Relaxed structures: Pnma SrTa2O6(001) on Fd-3m Si(110)

1 cell of SrTa2O6(001) on 4 of Si(110), with [010] along [1-10]; the film is strained by +0.8% and −1.3% in the plane and +0.5% along its normal. The learned potential PET-MAD placed the film on the substrate, for up to three pairs of terminations. DFT then relaxed up to 6 Å on each side of the interface, with the rest of the substrate held and the rest of the film rigid, and the same atoms of each slab alone.

The interface (8 H, 84 O, 96 Si, 14 Sr and 28 Ta atoms), relaxed in r2SCAN+rVV10:
230
Lattice="7.6806 0 0 0 10.862 0 0 0 56" pbc="T T F"
H 0.008 2.223 6.515
H 3.848 2.223 6.515
H 1.932 4.58 6.515
H 5.772 4.58 6.515
H 0.008 7.654 6.515
H 3.848 7.654 6.515
H 1.932 10.011 6.515
H 5.772 10.011 6.515
Si 1.927 0.02 7.731
Si 5.768 0.02 7.731
Si 0.008 1.355 7.732
Si 3.849 1.355 7.732
Si 1.927 5.451 7.731
Si 5.768 5.451 7.731
Si 0.008 6.786 7.732
Si 3.849 6.786 7.732
Si 0.006 2.723 9.631
Si 3.846 2.723 9.631
Si 1.927 4.077 9.63
Si 5.767 4.077 9.63
Si 0.006 8.154 9.631
Si 3.846 8.154 9.631
Si 1.927 9.508 9.63
Si 5.767 9.508 9.63
Si 1.922 0.004 11.545
Si 5.763 0.004 11.545
Si 0.004 1.359 11.544
Si 3.844 1.359 11.544
Si 1.922 5.435 11.545
Si 5.763 5.435 11.545
Si 0.004 6.79 11.544
Si 3.844 6.79 11.544
Si 0 2.716 13.458
Si 3.84 2.716 13.458
Si 1.92 4.073 13.458
Si 5.76 4.073 13.458
Si 0 8.146 13.458
Si 3.84 8.146 13.458
Si 1.92 9.504 13.458
Si 5.76 9.504 13.458
Si 1.92 0 15.378
Si 5.76 0 15.378
Si 0 1.358 15.378
Si 3.84 1.358 15.378
Si 1.92 5.431 15.378
Si 5.76 5.431 15.378
Si 0 6.789 15.378
Si 3.84 6.789 15.378
Si 0 2.716 17.299
Si 3.84 2.716 17.299
Si 1.92 4.073 17.299
Si 5.76 4.073 17.299
Si 0 8.146 17.299
Si 3.84 8.146 17.299
Si 1.92 9.504 17.299
Si 5.76 9.504 17.299
Si 1.92 0 19.219
Si 5.76 0 19.219
Si 0 1.358 19.219
Si 3.84 1.358 19.219
Si 1.92 5.431 19.219
Si 5.76 5.431 19.219
Si 0 6.789 19.219
Si 3.84 6.789 19.219
Si 0 2.716 21.139
Si 3.84 2.716 21.139
Si 1.92 4.073 21.139
Si 5.76 4.073 21.139
Si 0 8.146 21.139
Si 3.84 8.146 21.139
Si 1.92 9.504 21.139
Si 5.76 9.504 21.139
Si 1.92 0 23.059
Si 5.76 0 23.059
Si 0 1.358 23.059
Si 3.84 1.358 23.059
Si 1.92 5.431 23.059
Si 5.76 5.431 23.059
Si 0 6.789 23.059
Si 3.84 6.789 23.059
Si 1.943 4.019 24.939
Si 0.007 2.698 24.982
Si 3.844 2.66 25.007
Si 5.744 4.025 24.956
Si 3.837 8.147 24.99
Si 7.679 8.192 24.962
Si 5.74 9.535 24.976
Si 1.94 9.549 25.055
Si 7.669 6.645 26.723
Si 1.912 5.347 26.848
Si 5.762 0.008 26.899
Si 7.673 1.381 26.926
Si 5.739 5.355 26.884
Si 3.809 6.722 26.876
Si 1.953 0.083 27.032
Si 3.885 1.466 27.052
Si 7.663 8.012 28.537
Si 3.931 8.164 28.708
Si 5.884 4.001 28.813
Si 1.821 4.109 28.833
Si 1.826 9.379 28.829
Si 5.848 9.498 28.768
Si 0.067 2.526 28.993
Si 3.837 2.758 29.113
O 0.353 7.149 30.028
O 6.123 5.103 30.193
O 4.156 7.241 30.173
O 1.231 9.756 30.436
Ta 0.479 5.216 30.886
Sr 6.073 0.816 31.077
Ta 4.329 5.39 31.232
O 3.96 10.284 31.183
Sr 2.317 1.154 31.53
O 2.464 5.334 31.463
O 6.35 8.747 31.605
Ta 0.588 8.371 31.717
Ta 4.374 8.626 31.725
O 0.199 3.838 32.121
O 4.71 3.855 32.23
O 2.491 8.157 32.172
O 0.33 6.55 32.425
O 4.737 6.555 32.599
O 0.206 1.167 32.938
O 4.601 1.227 33.025
O 2.409 2.897 33.436
O 0.324 9.128 33.519
O 4.65 9.087 33.623
Ta 0.449 3.037 33.932
Ta 4.278 3.012 33.967
Sr 2.432 6.435 34.007
O 2.428 10.78 34.056
O 6.26 3.092 34.381
Sr 6.298 7.289 34.444
Ta 0.471 10.804 34.46
Ta 4.317 10.791 34.461
O 6.271 0.013 34.945
O 0.852 4.6 34.966
O 3.966 4.604 34.996
O 0.753 1.744 35.404
O 4.1 1.738 35.47
O 0.764 7.166 35.805
O 4.091 7.166 35.806
O 6.268 5.477 36.261
O 0.882 10.031 36.266
O 3.974 10.031 36.264
Sr 6.269 1.876 36.815
Ta 0.481 5.334 36.808
Ta 4.373 5.337 36.808
O 6.268 8.483 36.881
O 2.428 5.298 37.188
Sr 2.428 1.032 37.251
Ta 0.534 8.44 37.262
Ta 4.323 8.443 37.262
O 0.132 3.741 37.798
O 4.725 3.745 37.799
O 2.427 8.3 37.811
O 0.251 6.61 38.264
O 4.604 6.612 38.264
O 0.253 1.179 38.624
O 4.603 1.18 38.622
O 2.428 2.872 39.073
O 0.128 9.175 39.086
O 4.725 9.175 39.087
Ta 0.535 3.009 39.624
Ta 4.323 3.011 39.624
Sr 2.428 6.469 39.638
O 2.428 10.723 39.698
O 6.268 3.05 40.005
Sr 6.268 7.311 40.071
Ta 0.481 10.765 40.08
Ta 4.374 10.767 40.079
O 6.269 0.049 40.627
O 0.883 4.598 40.623
O 3.973 4.601 40.621
O 0.767 1.734 41.08
O 4.09 1.735 41.08
O 0.764 7.166 41.443
O 4.091 7.166 41.443
O 6.268 5.477 41.898
O 0.882 10.031 41.904
O 3.974 10.031 41.902
Ta 0.481 5.334 42.446
Ta 4.373 5.337 42.446
Sr 6.269 1.876 42.453
O 6.268 8.483 42.518
O 2.428 5.298 42.826
Sr 2.428 1.032 42.889
Ta 0.534 8.44 42.899
Ta 4.323 8.443 42.9
O 0.132 3.741 43.436
O 4.725 3.745 43.437
O 2.427 8.3 43.449
O 0.251 6.61 43.902
O 4.604 6.612 43.902
O 0.285 1.177 44.272
O 4.57 1.178 44.271
O 2.428 2.917 44.72
O 0.133 9.165 44.727
O 4.723 9.166 44.725
Ta 0.53 2.992 45.237
Ta 4.334 2.994 45.238
Sr 2.428 6.381 45.288
O 2.428 10.672 45.37
O 6.269 3.019 45.633
Sr 6.269 7.177 45.649
Ta 0.507 10.729 45.773
Ta 4.364 10.731 45.775
O 6.268 0.099 46.207
O 0.791 4.584 46.259
O 4.065 4.587 46.258
O 0.784 1.744 46.728
O 4.072 1.745 46.728
O 0.742 7.236 47.006
O 4.115 7.238 47.003
O 6.269 5.458 47.623
O 0.707 10.011 47.579
O 4.148 10.012 47.58
Sr 6.269 1.947 47.951
Ta 0.459 5.189 48.201
Ta 4.402 5.189 48.2
O 2.428 5.039 48.256
Sr 2.428 2.455 48.399
Ta 0.573 8.289 48.494
Ta 4.283 8.29 48.492
O 6.268 8.564 48.669
O 0.255 3.528 48.96
O 4.602 3.527 48.959
O 2.426 8.532 49.114
O 0.4 6.597 49.494
O 4.454 6.597 49.493

The strained slab of Pnma SrTa2O6(001) alone (84 O, 14 Sr and 28 Ta atoms), relaxed in r2SCAN+rVV10:
126
Lattice="7.6806 0 0 0 10.862 0 0 0 33.6" pbc="T T F"
O 0.638 7.126 7.154
O 4.232 7.126 7.153
O 6.275 5.204 7.508
O 0.776 10.173 7.711
O 4.096 10.174 7.71
O 2.435 5.144 7.966
Ta 0.449 5.432 8.14
Ta 4.423 5.432 8.14
Sr 6.277 0.374 8.252
O 6.276 8.653 8.396
Ta 0.57 8.515 8.467
Ta 4.303 8.515 8.467
Sr 2.436 0.908 8.7
O 0.301 3.725 9.071
O 4.568 3.725 9.071
O 2.436 8.254 9.053
O 0.288 6.484 9.632
O 4.585 6.484 9.632
O 0.24 1.12 9.919
O 4.632 1.12 9.919
O 2.436 2.773 10.429
O 0.228 9.126 10.405
O 4.643 9.126 10.404
Ta 0.527 2.992 10.873
Ta 4.353 2.993 10.875
Sr 2.436 6.519 11.015
O 2.436 10.699 11.004
O 6.276 3.058 11.285
Sr 6.276 7.324 11.372
Ta 0.5 10.727 11.415
Ta 4.372 10.728 11.414
O 0.892 4.553 11.924
O 3.98 4.554 11.924
O 6.276 10.8 11.915
O 0.742 1.68 12.369
O 4.13 1.68 12.368
O 0.771 7.112 12.752
O 4.099 7.113 12.753
O 6.276 5.423 13.208
O 0.89 9.977 13.213
O 3.982 9.977 13.212
Sr 6.276 1.822 13.762
Ta 0.488 5.28 13.755
Ta 4.381 5.283 13.755
O 6.276 8.429 13.828
O 2.435 5.244 14.135
Sr 2.435 0.978 14.198
Ta 0.541 8.386 14.209
Ta 4.33 8.389 14.209
O 0.14 3.688 14.745
O 4.732 3.691 14.746
O 2.435 8.246 14.758
O 0.259 6.557 15.211
O 4.612 6.558 15.211
O 0.261 1.125 15.571
O 4.611 1.126 15.569
O 2.436 2.818 16.02
O 0.136 9.122 16.033
O 4.733 9.121 16.034
Ta 0.543 2.955 16.571
Ta 4.33 2.958 16.571
Sr 2.435 6.415 16.585
O 2.436 10.67 16.645
O 6.276 2.996 16.952
Sr 6.276 7.257 17.018
Ta 0.489 10.711 17.027
Ta 4.382 10.714 17.026
O 0.89 4.545 17.57
O 3.981 4.547 17.569
O 6.276 10.857 17.574
O 0.774 1.68 18.027
O 4.097 1.681 18.027
O 0.771 7.112 18.39
O 4.099 7.113 18.39
O 6.276 5.423 18.845
O 3.982 9.977 18.849
O 0.89 9.977 18.851
Sr 6.276 1.822 19.399
Ta 0.488 5.28 19.393
Ta 4.381 5.283 19.393
O 6.276 8.429 19.465
Sr 2.435 0.978 19.836
O 2.435 5.244 19.773
Ta 0.541 8.386 19.846
Ta 4.33 8.389 19.847
O 0.14 3.688 20.383
O 4.732 3.691 20.384
O 2.435 8.246 20.396
O 0.259 6.557 20.849
O 4.612 6.558 20.849
O 0.293 1.123 21.219
O 4.578 1.124 21.218
O 2.436 2.863 21.667
O 0.14 9.111 21.674
O 4.73 9.112 21.672
Ta 0.538 2.938 22.184
Ta 4.342 2.94 22.185
Sr 2.436 6.327 22.235
O 2.436 10.618 22.317
O 6.276 2.965 22.58
Sr 6.277 7.124 22.596
Ta 0.514 10.675 22.72
Ta 4.372 10.678 22.722
O 6.276 0.045 23.154
O 0.798 4.531 23.206
O 4.072 4.533 23.205
O 0.792 1.691 23.675
O 4.079 1.691 23.675
O 0.749 7.183 23.953
O 4.123 7.184 23.95
O 0.715 9.957 24.526
O 4.156 9.958 24.527
O 6.276 5.404 24.571
Sr 6.277 1.893 24.898
Ta 0.467 5.135 25.148
Ta 4.409 5.135 25.147
O 2.436 4.985 25.203
Sr 2.436 2.401 25.346
Ta 0.581 8.235 25.441
Ta 4.291 8.236 25.439
O 6.275 8.51 25.617
O 0.263 3.474 25.907
O 4.609 3.473 25.906
O 2.434 8.478 26.061
O 0.407 6.543 26.441
O 4.462 6.543 26.44
